Relaxed surfaces of BeAl2O4 (Fd-3m)

Miller indices refer to the conventional cell with roughly a = 7.6 Å. A slab's termination, or an adsorbate's site, needn't be the most stable one. Unless it was free, the lattice is the bulk crystal's, which may come from another functional.

A (100) slab (24 Al, 12 Be and 48 O atoms), relaxed in r2SCAN:
84
Lattice="7.6919 0 0 0 7.6919 0 0 0 25.4579" pbc="T T F"
O 2.016 0.017 7.775
O 3.826 1.846 7.846
O 5.872 3.892 7.845
O 0.01 5.702 7.774
O 1.753 3.64 7.916
O 4.078 5.965 7.915
Al 3.869 0.062 7.972
Al 2.022 1.85 8.017
O 0.098 1.902 7.96
Al 7.656 3.849 7.97
Al 5.869 5.696 8.015
O 5.817 7.62 7.96
Be 7.221 0.498 8.163
Be 1.336 6.383 8.396
Be 4.816 2.902 8.695
O 2.011 5.709 9.742
O 7.552 0.167 9.794
O 0.04 3.846 9.842
Al 1.966 3.835 9.753
O 3.828 3.889 9.812
Al 3.884 5.751 9.753
O 3.872 7.677 9.843
Al 5.69 0.023 9.934
O 1.895 1.944 9.868
O 5.796 1.92 9.88
Al 0.002 2.029 9.934
O 5.775 5.823 9.866
Be 2.879 0.979 10.827
Be 6.74 4.84 10.815
Al 0.006 0.031 11.732
O 1.971 3.91 11.681
Al 3.847 3.862 11.723
Al 1.933 5.795 11.689
O 3.806 5.751 11.68
O 0.054 5.851 11.745
O 5.799 0.072 11.762
O 7.651 1.915 11.761
O 3.874 1.981 11.812
Al 5.745 1.963 11.768
O 5.728 3.834 11.796
O 1.878 7.674 11.763
Be 0.987 2.91 12.705
Be 4.78 6.756 12.705
O 3.89 3.828 13.647
O 7.66 3.918 13.648
Al 0.023 5.809 13.643
O 1.893 5.827 13.598
O 5.809 5.761 13.649
O 0.039 7.68 13.614
Al 1.921 0.016 13.687
O 3.797 0.064 13.729
O 1.962 1.905 13.73
Al 3.834 1.949 13.721
O 5.714 2.005 13.665
Al 5.762 3.877 13.678
Be 6.719 0.994 14.595
Be 2.889 4.825 14.584
O 7.685 1.977 15.544
Al 0.077 3.868 15.476
O 3.873 5.79 15.542
O 7.663 5.766 15.53
Al 5.766 5.875 15.476
O 1.94 0.043 15.598
O 5.727 0 15.568
O 1.895 3.831 15.567
O 5.907 4.013 15.616
Al 1.883 1.905 15.657
O 3.756 1.863 15.668
Al 3.802 7.681 15.657
Be 0.952 6.748 16.715
Be 4.432 2.537 17.014
Be 6.238 4.344 17.247
Al 5.803 0.003 17.44
Al 7.591 1.85 17.395
Al 1.898 3.908 17.438
Al 3.746 5.695 17.393
O 5.67 5.748 17.45
O 1.69 2.119 17.495
O 7.642 3.774 17.45
O 4.015 7.486 17.494
O 7.587 0.046 17.565
O 5.757 1.856 17.636
O 3.752 3.863 17.635
O 1.941 5.692 17.564
